Relaxed structures from a DFT study of an O vacancy holding one H in amorphous In-Ga oxide (In:Ga = 2:1)

They can include metastable forms and reference structures, such as a clean host or a free molecule. Learned potentials proposed many of the starting structures, and made any amorphous part.

A periodic cell (Ga24HIn48O107, charge +1), relaxed in r2SCAN:
180
Lattice="13.1928 0 0 0 13.1928 0 0 0 13.1928" pbc="T T T"
O 9.212 3.342 0.112
In 1.167 6.931 0.141
O 12.421 8.092 0.148
O 4.554 10.402 0.084
O 3.901 2.763 0.196
In 11.344 12.246 0.279
Ga 0.247 1.702 0.412
In 8.298 9.255 0.431
In 4.587 7.139 0.511
O 6.569 2.643 0.589
In 3.217 11.93 0.636
O 9.545 0.623 0.78
In 0.547 9.725 0.819
In 8.066 12.357 0.769
Ga 10.924 7.073 0.881
O 6.566 8.039 0.891
O 1.688 0.318 1.031
Ga 10.643 4.23 1.161
Ga 5.165 3.652 1.28
O 5.467 5.401 1.289
In 7.453 6.111 1.321
O 4.58 0.267 1.409
O 1.341 2.943 1.427
O 12.276 0.692 1.512
O 9.578 5.829 1.633
O 7.187 10.712 1.654
In 8.311 2.175 1.778
In 5.351 9.685 1.91
O 1.9 10.895 1.903
O 12.17 10.97 1.857
O 12.152 5.17 2.008
O 3.812 8.285 1.965
In 3.005 1.626 2.144
O 1.054 7.808 2.144
O 9.116 8.9 2.297
O 10.265 2.842 2.358
O 7.338 0.304 2.477
Ga 0.342 4.057 2.495
In 0.513 12.585 2.622
O 11.311 7.689 2.656
O 4.278 3.182 2.849
O 4.325 11.328 2.861
In 10.879 9.805 3.02
Ga 5.599 12.755 2.984
Ga 11.383 1.596 3.159
O 7.308 3.167 3.334
O 7.399 6.407 3.338
O 1.482 5.225 3.362
O 12.72 2.863 3.635
In 12.96 6.739 3.586
In 9.562 6.499 3.668
In 2.654 7.754 3.653
In 7.971 9.843 3.818
Ga 2.754 10.898 3.834
O 9.476 11.316 3.762
O 2.105 0.816 3.895
O 6.01 8.955 3.9
O 4.806 0.862 4.05
O 4.186 6.39 4.091
O 12.387 0.253 4.159
Ga 5.765 2.478 4.227
Ga 5.91 7.055 4.159
In 3.269 4.504 4.324
O 1.047 11.41 4.29
O 6.601 11.73 4.325
O 9.798 1.382 4.382
In 8.356 12.971 4.424
O 9.51 4.582 4.484
Ga 8.582 2.976 4.733
O 3.183 9.402 4.827
O 9.11 8.117 4.915
O 11.75 9.731 4.91
O 11.461 6.401 5.108
O 1.077 7.456 5.123
In 0.575 1.873 5.152
O 5.124 3.892 5.188
Ga 3.365 0.39 5.284
O 7.129 1.592 5.298
In 12.504 11.593 5.404
In 5.446 10.419 5.505
O 3.582 11.762 5.506
O 2.241 3.194 5.581
In 10.976 4.465 5.907
O 6.392 6.889 5.952
In 10.885 8.242 6.149
O 7.49 9.719 6.136
O 12.11 2.646 6.336
Ga 7.859 7.896 6.373
In 10.408 1.139 6.53
O 9.264 2.992 6.485
O 8.746 12.902 6.567
O 1.673 0.793 6.688
O 4.289 1.192 6.694
In 5.431 5.102 6.775
Ga 0.961 7.5 6.945
O 11.81 12.857 6.894
In 6.343 0.671 6.984
In 2.592 10.458 6.964
O 3.66 6.143 7.149
Ga 2.862 2.377 7.179
O 0.568 11.044 7.204
O 4.653 9.655 7.28
O 6.3 11.804 7.345
O 9.212 7.46 7.524
In 8.425 11.085 7.523
O 12.449 8.116 7.631
O 10.355 9.904 7.603
O 4.095 3.653 7.931
O 7.06 4.525 7.877
O 11.12 4.812 7.925
O 0.787 5.938 7.908
O 2.127 8.598 7.975
In 0.39 13.017 8.091
In 4.245 7.829 8.187
O 1.45 3.108 8.359
In 12.298 3.136 8.436
In 8.626 3.188 8.467
In 12.262 10.133 8.478
O 10.295 1.865 8.598
In 2.488 5.002 8.594
Ga 5.196 10.998 8.645
O 6.949 1.74 8.679
O 3.413 11.569 8.657
O 6.193 7.148 8.752
Ga 9.643 8.616 8.94
In 12.217 6.188 9.081
O 8.158 9.749 9.203
O 12.81 1.357 9.339
Ga 6.966 5.569 9.384
O 3.477 1.402 9.632
In 5.015 2.848 9.584
O 12.164 11.986 9.551
In 10.805 0.384 9.946
O 3.215 6.909 9.878
O 8.987 12.33 9.921
O 5.619 12.415 9.938
O 10.529 7.229 9.96
O 5.207 9.693 10.027
In 1.502 1.925 10.132
O 8.449 4.585 10.139
O 1.522 12.794 10.139
Ga 3.483 12.797 10.053
O 12.49 4.313 10.218
O 0.336 9.852 10.17
In 7.377 0.479 10.417
O 5.595 4.756 10.383
In 1.719 8.316 10.375
In 6.844 8.397 10.375
O 10.554 9.799 10.373
O 2.993 4.194 10.609
O 0.028 7.141 10.695
Ga 0.283 11.603 10.854
Ga 4.099 5.734 11.048
Ga 9.067 10.772 10.959
O 8.934 1.809 11.159
O 6.102 2.106 11.183
In 9.219 6.308 11.424
In 11.71 8.44 11.415
O 5.446 7.016 11.732
In 5.589 11.121 11.676
O 7.5 10.006 11.767
O 11.383 0.51 11.93
In 7.604 3.492 11.909
O 3.852 12.734 11.919
Ga 12.319 4.442 12.003
H 6.233 6.435 11.987
O 1.092 2.251 12.063
O 6.781 12.841 12.399
O 7.553 5.553 12.508
O 1.835 8.709 12.491
Ga 10.197 1.825 12.609
O 10.951 5.575 12.624
O 13.088 11.308 12.594
In 2.303 3.878 12.657
In 5.196 1.107 12.776
O 3.153 5.921 12.756
O 9.793 7.962 12.781
O 0.604 5.042 12.901
O 9.579 11.153 12.869
O 11.808 2.972 13.113

A periodic cell (Ga24HIn48O107, charge +1), relaxed in HSE06:
180
Lattice="13.1928 0 0 0 13.1928 0 0 0 13.1928" pbc="T T T"
O 4.569 10.428 0.078
O 3.885 2.788 0.178
O 9.194 3.329 0.153
In 1.178 6.925 0.227
O 12.41 8.07 0.177
In 11.351 12.241 0.242
Ga 0.24 1.71 0.404
In 8.284 9.247 0.43
In 4.616 7.085 0.532
O 6.552 2.627 0.615
In 3.234 11.941 0.643
O 9.515 0.619 0.779
In 0.523 9.746 0.771
In 8.065 12.34 0.777
Ga 10.916 7.032 0.902
O 6.581 8.014 0.892
O 1.681 0.328 1.037
Ga 10.63 4.191 1.188
Ga 5.145 3.637 1.285
O 5.487 5.377 1.335
In 7.468 6.093 1.319
O 4.563 0.291 1.42
O 1.32 2.953 1.414
O 12.268 0.68 1.477
O 9.582 5.8 1.649
O 7.172 10.695 1.638
In 8.29 2.144 1.791
O 1.885 10.9 1.845
O 12.155 10.954 1.818
O 3.828 8.257 1.943
In 5.336 9.675 1.891
O 12.139 5.146 1.994
In 2.98 1.63 2.14
O 1.066 7.785 2.178
O 9.126 8.918 2.28
O 10.251 2.798 2.375
O 7.336 0.27 2.497
Ga 0.323 4.043 2.506
In 0.502 12.566 2.584
O 11.304 7.668 2.673
O 4.251 3.165 2.846
O 4.312 11.332 2.838
In 10.874 9.806 3.006
Ga 5.591 12.749 2.995
Ga 11.38 1.565 3.165
O 7.42 6.381 3.33
O 7.324 3.113 3.377
O 1.462 5.198 3.373
O 12.716 2.833 3.632
In 12.969 6.743 3.6
In 2.681 7.75 3.647
In 9.575 6.476 3.681
O 9.444 11.303 3.742
In 7.965 9.83 3.794
Ga 2.755 10.897 3.833
O 2.111 0.828 3.903
O 6.03 8.919 3.866
O 12.397 0.226 4.119
O 4.816 0.851 4.073
O 4.19 6.368 4.09
Ga 5.925 7.02 4.142
O 1.039 11.388 4.234
Ga 5.782 2.449 4.272
In 3.266 4.481 4.301
O 6.569 11.697 4.337
O 9.796 1.356 4.409
O 9.54 4.563 4.495
In 8.341 12.941 4.45
Ga 8.619 2.951 4.742
O 3.277 9.398 4.756
O 9.121 8.108 4.896
O 11.729 9.763 4.895
O 11.474 6.401 5.115
O 1.102 7.459 5.101
In 0.571 1.874 5.153
O 5.112 3.877 5.186
Ga 3.358 0.386 5.282
O 7.127 1.547 5.347
In 12.531 11.597 5.392
In 5.405 10.344 5.459
O 3.547 11.753 5.514
O 2.231 3.201 5.575
In 10.991 4.468 5.916
O 6.412 6.86 5.931
In 10.896 8.262 6.135
O 7.475 9.7 6.118
O 12.109 2.657 6.344
Ga 7.868 7.885 6.346
In 10.401 1.136 6.55
O 9.258 2.989 6.504
O 8.813 12.845 6.552
O 1.659 0.81 6.686
O 4.267 1.178 6.705
In 5.416 5.096 6.764
O 11.846 12.896 6.845
Ga 0.988 7.511 6.923
In 6.302 0.659 7.013
In 2.614 10.517 7.045
Ga 2.847 2.388 7.168
O 3.682 6.136 7.199
O 0.583 11.083 7.178
O 4.674 9.681 7.291
O 6.356 11.819 7.395
O 9.231 7.499 7.494
In 8.435 11.048 7.481
O 12.473 8.132 7.593
O 10.413 9.91 7.62
O 4.079 3.637 7.934
O 7.012 4.502 7.886
O 11.154 4.828 7.912
O 0.808 5.971 7.922
O 2.172 8.615 7.87
In 0.371 13.043 8.076
In 4.239 7.848 8.192
O 1.443 3.104 8.365
In 12.289 3.15 8.449
In 8.592 3.176 8.471
In 12.335 10.115 8.483
O 10.27 1.859 8.613
In 2.48 4.994 8.591
O 6.935 1.728 8.693
O 6.174 7.156 8.75
Ga 5.244 11.011 8.666
O 3.468 11.599 8.69
Ga 9.679 8.632 8.926
In 12.22 6.212 9.064
O 8.215 9.779 9.199
O 12.798 1.372 9.333
Ga 6.906 5.561 9.383
O 12.184 11.988 9.534
In 5.05 2.849 9.565
O 3.499 1.445 9.694
In 10.823 0.38 9.945
O 3.202 7.006 9.907
O 10.494 7.212 9.933
O 5.294 9.714 10.038
O 0.603 9.992 10.005
O 5.635 12.438 9.974
O 9.014 12.362 10.001
In 1.5 1.927 10.13
O 8.386 4.569 10.128
Ga 3.513 12.835 10.075
O 1.544 12.861 10.117
O 12.469 4.351 10.214
O 5.515 4.772 10.353
In 1.704 8.34 10.449
In 6.909 8.385 10.363
O 10.603 9.787 10.407
In 7.385 0.487 10.453
O 2.907 4.285 10.607
O 13.15 7.267 10.629
Ga 0.334 11.631 10.817
Ga 4.049 5.774 11.047
Ga 9.105 10.774 10.969
O 8.911 1.835 11.186
O 6.103 2.124 11.198
In 9.11 6.35 11.385
In 11.572 8.329 11.487
In 5.625 11.12 11.684
O 5.419 6.992 11.752
O 7.535 10.024 11.772
O 11.362 0.526 11.928
In 7.613 3.477 11.931
O 3.853 12.749 11.938
Ga 12.278 4.481 12
H 6.2 6.41 11.976
O 1.075 2.266 12.053
O 6.775 12.853 12.427
O 7.531 5.508 12.527
O 1.79 8.693 12.534
O 13.081 11.308 12.538
Ga 10.177 1.823 12.624
In 2.274 3.895 12.643
O 10.913 5.624 12.577
In 5.184 1.118 12.779
O 3.137 5.924 12.794
O 9.771 7.944 12.811
O 0.589 5.083 12.858
O 9.594 11.157 12.887
O 11.78 3 13.106

A periodic cell (Ga24HIn48O107, charge +1), relaxed in r2SCAN:
180
Lattice="13.1928 0 0 0 13.1928 0 0 0 13.1928" pbc="T T T"
O 4.416 10.415 0.045
O 9.351 3.274 0.083
In 1.195 6.928 0.09
O 12.422 8.104 0.096
O 3.982 2.779 0.259
In 4.674 7.103 0.372
Ga 0.333 1.74 0.463
In 8.404 9.317 0.485
In 3.17 11.99 0.544
In 11.512 12.242 0.458
O 6.647 2.637 0.617
O 9.666 0.647 0.843
O 6.644 8.033 0.805
In 8.286 12.313 0.764
Ga 10.954 7.111 0.865
In 0.608 9.714 0.875
O 9.955 10.96 0.971
O 1.726 0.347 1.056
Ga 10.728 4.274 1.193
O 6.929 10.814 1.231
Ga 5.267 3.671 1.328
O 5.508 5.415 1.284
In 7.482 6.139 1.299
O 4.596 0.211 1.397
O 1.425 2.988 1.47
O 12.365 0.747 1.584
O 9.613 5.845 1.624
In 8.412 2.148 1.795
O 3.838 8.16 1.869
In 5.311 9.618 1.865
O 2 10.927 1.929
O 12.452 11.005 2.012
O 12.238 5.233 2.083
O 1.047 7.827 2.086
In 3.082 1.639 2.155
O 10.352 2.901 2.37
O 8.929 8.852 2.436
O 7.423 0.255 2.453
Ga 0.453 4.137 2.56
O 11.257 7.806 2.58
In 0.589 12.633 2.728
In 10.773 9.971 2.828
O 4.37 3.177 2.888
Ga 5.679 12.687 2.908
O 4.442 11.236 2.984
Ga 11.465 1.658 3.187
O 7.355 3.169 3.287
O 1.643 5.301 3.36
O 7.393 6.32 3.362
In 9.54 6.567 3.645
In 12.887 6.895 3.563
In 2.669 7.633 3.559
O 12.819 2.915 3.664
O 6.048 8.878 3.844
Ga 2.695 10.846 3.763
O 2.152 0.856 3.903
O 4.895 0.824 3.985
In 7.993 9.823 4.036
O 9.494 11.297 3.969
O 12.419 0.31 4.212
Ga 5.817 2.475 4.205
O 4.229 6.369 4.16
Ga 5.946 7.006 4.218
O 9.82 1.426 4.337
O 6.657 11.677 4.31
In 3.34 4.485 4.383
O 1.055 11.432 4.391
In 8.37 13.001 4.405
O 9.54 4.628 4.46
O 3.221 9.333 4.625
Ga 8.619 3.023 4.698
O 11.762 9.691 4.726
O 9.048 8.092 4.977
O 11.421 6.497 5.084
O 1.046 7.515 5.071
Ga 3.472 0.393 5.193
In 0.602 1.878 5.208
O 5.215 3.882 5.223
In 5.241 10.363 5.219
O 7.155 1.637 5.278
In 12.4 11.539 5.389
O 3.504 11.775 5.449
O 2.291 3.182 5.63
In 10.997 4.539 5.887
O 6.359 6.907 6.085
In 10.832 8.393 6.117
O 7.391 9.704 6.202
O 12.112 2.693 6.323
Ga 7.847 7.913 6.417
In 10.398 1.166 6.488
O 9.274 3.029 6.455
O 8.688 13.003 6.527
O 4.322 1.159 6.648
O 1.636 0.807 6.791
In 5.517 4.999 6.872
Ga 0.823 7.588 6.878
O 11.779 12.89 6.852
In 6.413 0.667 6.959
O 4.479 9.799 7.03
In 2.503 10.662 6.997
Ga 2.882 2.297 7.22
O 3.792 6.128 7.175
O 10.338 10.183 7.282
O 0.466 11.056 7.263
In 8.441 11.126 7.449
O 9.246 7.505 7.526
O 6.368 11.851 7.464
O 12.34 8.141 7.638
O 0.759 5.975 7.784
O 4.101 3.611 7.938
O 7.266 4.74 7.911
O 11.117 4.827 7.915
O 2.003 8.693 7.89
In 4.024 7.973 7.963
In 0.277 13.02 8.104
O 1.446 3.141 8.384
In 8.63 3.127 8.426
In 12.272 3.127 8.418
In 2.459 5.026 8.495
In 12.032 10.146 8.493
O 10.334 1.891 8.567
Ga 5.25 10.903 8.607
O 7.023 1.695 8.674
O 3.495 11.549 8.766
In 12.236 6.167 9.05
Ga 9.284 8.142 9.219
O 5.059 9.156 9.345
O 8.03 9.615 9.295
O 12.785 1.365 9.384
O 9.016 12.322 9.548
O 3.421 1.34 9.582
Ga 7.181 5.418 9.606
O 12.054 11.986 9.596
O 3.011 6.835 9.714
In 4.797 2.954 9.767
In 10.744 0.435 9.985
In 1.463 1.941 10.138
O 5.504 4.963 10.113
O 10.53 6.989 10.112
O 7.856 7.064 10.081
O 10.498 9.583 10.135
O 5.955 11.904 10.135
Ga 3.351 12.752 10.134
O 8.562 4.315 10.24
O 12.504 4.28 10.212
O 0.168 9.8 10.192
O 1.448 12.733 10.174
In 1.663 8.337 10.328
In 7.38 0.385 10.359
Ga 9.031 10.714 10.453
O 3.085 4.137 10.629
In 6.419 8.459 10.647
O 0.035 7.087 10.663
Ga 0.178 11.566 10.873
Ga 4.013 5.846 10.968
O 6.107 2.154 11.138
O 9.053 1.58 11.173
In 11.733 8.409 11.359
In 9.355 6.044 11.599
O 5.099 7.193 11.578
O 3.935 12.841 11.894
O 11.43 0.36 11.972
In 7.712 3.322 11.974
Ga 12.414 4.37 11.999
O 1.215 2.232 12.098
H 6.518 9.418 12.067
O 8.321 10.825 12.09
In 5.925 11.243 12.128
O 1.809 8.717 12.434
O 7.655 5.39 12.538
O 6.911 13.091 12.482
O 13.15 11.274 12.638
Ga 10.332 1.749 12.652
In 2.381 3.885 12.705
O 11.077 5.488 12.744
O 3.122 5.896 12.744
In 5.255 1.169 12.814
O 9.764 7.906 12.752
O 0.646 5.016 12.914
O 11.93 2.9 13.102

A periodic cell (Ga24HIn48O107, charge +1), relaxed in HSE06:
180
Lattice="13.1928 0 0 0 13.1928 0 0 0 13.1928" pbc="T T T"
O 4.439 10.429 0.035
O 9.327 3.26 0.087
O 3.972 2.779 0.225
In 1.194 6.891 0.236
O 12.407 8.041 0.166
Ga 0.315 1.741 0.437
In 4.689 7.059 0.411
In 11.529 12.209 0.392
In 8.395 9.313 0.49
In 3.195 11.998 0.54
O 6.638 2.619 0.621
O 9.629 0.652 0.837
O 6.653 8.008 0.806
In 8.288 12.298 0.793
Ga 10.951 7.052 0.927
In 0.598 9.715 0.865
O 9.967 10.975 0.949
O 1.725 0.353 1.038
Ga 10.717 4.235 1.167
O 6.924 10.8 1.223
Ga 5.249 3.649 1.308
O 5.536 5.386 1.3
In 7.498 6.125 1.292
O 4.589 0.228 1.402
O 1.402 2.989 1.436
O 12.351 0.727 1.531
O 9.615 5.809 1.643
In 8.398 2.13 1.798
In 5.3 9.615 1.85
O 3.86 8.134 1.884
O 2.005 10.932 1.884
O 12.24 5.243 2.043
O 12.446 10.985 1.969
In 3.064 1.637 2.134
O 1.041 7.832 2.143
O 10.344 2.88 2.362
O 8.929 8.893 2.424
O 7.417 0.237 2.473
Ga 0.444 4.134 2.544
O 11.221 7.792 2.627
In 0.572 12.64 2.676
In 10.758 9.992 2.824
O 4.365 3.15 2.866
Ga 5.673 12.69 2.92
O 4.441 11.236 2.964
Ga 11.46 1.651 3.178
O 7.368 3.123 3.317
O 1.671 5.27 3.303
O 7.404 6.327 3.343
O 12.815 2.915 3.64
In 12.863 6.9 3.577
In 2.675 7.621 3.571
In 9.539 6.55 3.666
Ga 2.68 10.851 3.729
O 6.053 8.872 3.84
O 2.155 0.886 3.893
O 9.45 11.313 3.913
O 4.898 0.816 4.002
In 7.981 9.837 4.033
O 12.436 0.324 4.169
Ga 5.828 2.447 4.226
O 4.223 6.351 4.172
Ga 5.942 6.993 4.189
In 3.344 4.455 4.329
O 1.037 11.439 4.306
O 6.632 11.665 4.328
O 9.818 1.426 4.351
In 8.357 12.997 4.432
O 9.549 4.62 4.473
O 3.234 9.339 4.567
Ga 8.643 3.008 4.706
O 11.714 9.753 4.738
O 9.069 8.115 4.944
O 1.047 7.462 5.04
O 11.415 6.503 5.101
Ga 3.452 0.399 5.189
In 0.597 1.907 5.193
O 5.198 3.864 5.208
In 5.191 10.35 5.171
O 7.15 1.601 5.316
In 12.449 11.562 5.38
O 3.462 11.778 5.431
O 2.285 3.208 5.616
In 10.982 4.56 5.911
O 6.376 6.867 6.036
In 10.831 8.424 6.122
O 7.443 9.708 6.219
O 12.112 2.735 6.323
Ga 7.835 7.907 6.344
In 10.398 1.185 6.495
O 9.264 3.038 6.472
O 8.758 12.965 6.517
O 4.303 1.157 6.65
O 1.625 0.846 6.771
In 5.496 4.989 6.844
Ga 0.842 7.584 6.846
O 11.796 12.931 6.794
In 6.379 0.654 6.983
O 4.506 9.847 7.021
In 2.519 10.701 7.039
Ga 2.876 2.332 7.205
O 0.482 11.106 7.205
O 3.852 6.149 7.293
O 9.206 7.403 7.44
O 10.365 10.109 7.413
In 8.507 11.122 7.473
O 6.455 11.865 7.529
O 12.359 8.146 7.607
O 2.05 8.711 7.702
O 0.775 6.003 7.808
O 11.136 4.873 7.915
O 4.094 3.618 7.957
O 7.169 4.639 7.957
In 4.008 8.027 7.975
In 0.262 13.055 8.063
In 8.601 3.076 8.439
O 1.454 3.158 8.394
In 12.276 3.173 8.421
In 2.453 5.046 8.518
O 10.336 1.897 8.573
In 12.126 10.119 8.556
Ga 5.291 10.916 8.609
O 7.079 1.611 8.68
O 3.544 11.578 8.78
In 12.217 6.242 9.022
Ga 9.121 7.972 9.126
O 5.168 9.145 9.285
O 12.779 1.405 9.351
O 8.197 9.551 9.383
O 12.152 12.038 9.537
O 3.439 1.37 9.615
Ga 7.096 5.337 9.632
O 9.065 12.285 9.596
In 4.733 2.994 9.822
O 2.943 6.907 9.763
O 0.584 10.002 9.95
In 10.773 0.42 9.957
O 7.727 7.003 10.033
In 1.457 1.917 10.122
O 10.412 7.055 10.1
Ga 3.375 12.78 10.143
O 8.531 4.296 10.24
O 12.468 4.36 10.193
O 5.448 4.953 10.235
O 5.981 11.88 10.166
O 1.489 12.839 10.192
In 7.408 0.337 10.367
O 10.82 9.854 10.393
In 1.629 8.351 10.476
Ga 9.181 10.676 10.516
O 3.02 4.196 10.626
O 13.075 7.269 10.603
In 6.386 8.434 10.693
Ga 0.26 11.594 10.827
Ga 3.942 5.888 11.003
O 6.093 2.147 11.126
O 9.03 1.584 11.172
In 11.544 8.339 11.507
In 9.325 5.992 11.586
O 5.01 7.245 11.612
O 3.945 12.851 11.905
O 11.399 0.359 11.952
In 7.697 3.284 11.975
Ga 12.395 4.37 11.98
O 1.161 2.268 12.067
H 6.55 9.377 12.1
O 8.317 10.785 12.095
In 5.975 11.225 12.143
O 7.645 5.363 12.539
O 1.77 8.665 12.542
O 6.923 13.08 12.497
Ga 10.298 1.73 12.643
O 13.158 11.245 12.576
In 2.353 3.88 12.697
O 11.043 5.474 12.715
In 5.263 1.155 12.805
O 0.639 5.048 12.843
O 3.111 5.877 12.809
O 9.742 7.853 12.789
O 11.899 2.912 13.088
